Relaxed crystal structures

Cs2K2OsO4 (C2/m), relaxed in r2SCAN:
{"group": "C2/m", "cell": {"a": 9.34, "b": 6.444, "c": 6.759, "beta": 102.58}, "sites": [["Cs", "4i", 0.195, 0, 0.587], ["K", "4i", 0.3688, 0, 0.1086], ["Os", "2a", 0, 0, 0], ["O", "8j", 0.0908, 0.208, 0.1834]]}

K2NaOsO6 (Fm-3m), relaxed in PBE:
{"group": "Fm-3m", "cell": {"a": 8.458}, "sites": [["K", "8c", 0.25, 0.25, 0.25], ["Na", "4b", 0.5, 0.5, 0.5], ["Os", "4a", 0, 0, 0], ["O", "24e", 0.2193, 0, 0]]}

K2LiOsO6 (Fmm2), relaxed in r2SCAN:
{"group": "Fmm2", "cell": {"a": 7.855, "b": 8.32, "c": 8.065}, "sites": [["K", "8b", 0.25, 0.25, 0.25], ["Li", "4a", 0, 0, 0.491], ["Os", "4a", 0, 0, 0.0145], ["O", "4a", 0, 0, 0.75], ["O", "4a", 0, 0, 0.2336], ["O", "8d", 0.2284, 0, 0.978], ["O", "8c", 0, 0.2168, -0.0072]]}

Cs2KOsO6 (Fmm2), relaxed in HSE06:
{"group": "Fmm2", "cell": {"a": 8.942, "b": 9.156, "c": 9.316}, "sites": [["Cs", "8b", 0.25, 0.25, 0.25], ["K", "4a", 0, 0, 0.4913], ["Os", "4a", 0, 0, 0.0105], ["O", "4a", 0, 0, 0.7823], ["O", "4a", 0, 0, 0.1997], ["O", "8d", 0.1974, 0, 0.9723], ["O", "8c", 0, 0.1957, -0.0056]]}

Cs2RbOsO6 (Fmm2), relaxed in r2SCAN:
{"group": "Fmm2", "cell": {"a": 9.033, "b": 9.27, "c": 9.429}, "sites": [["Cs", "8b", 0.25, 0.25, 0.25], ["Rb", "4a", 0, 0, 0.4932], ["Os", "4a", 0, 0, 0.0088], ["O", "4a", 0, 0, 0.7881], ["O", "4a", 0, 0, 0.1976], ["O", "8d", 0.1964, 0, 0.9677], ["O", "8c", 0, 0.1956, -0.002]]}
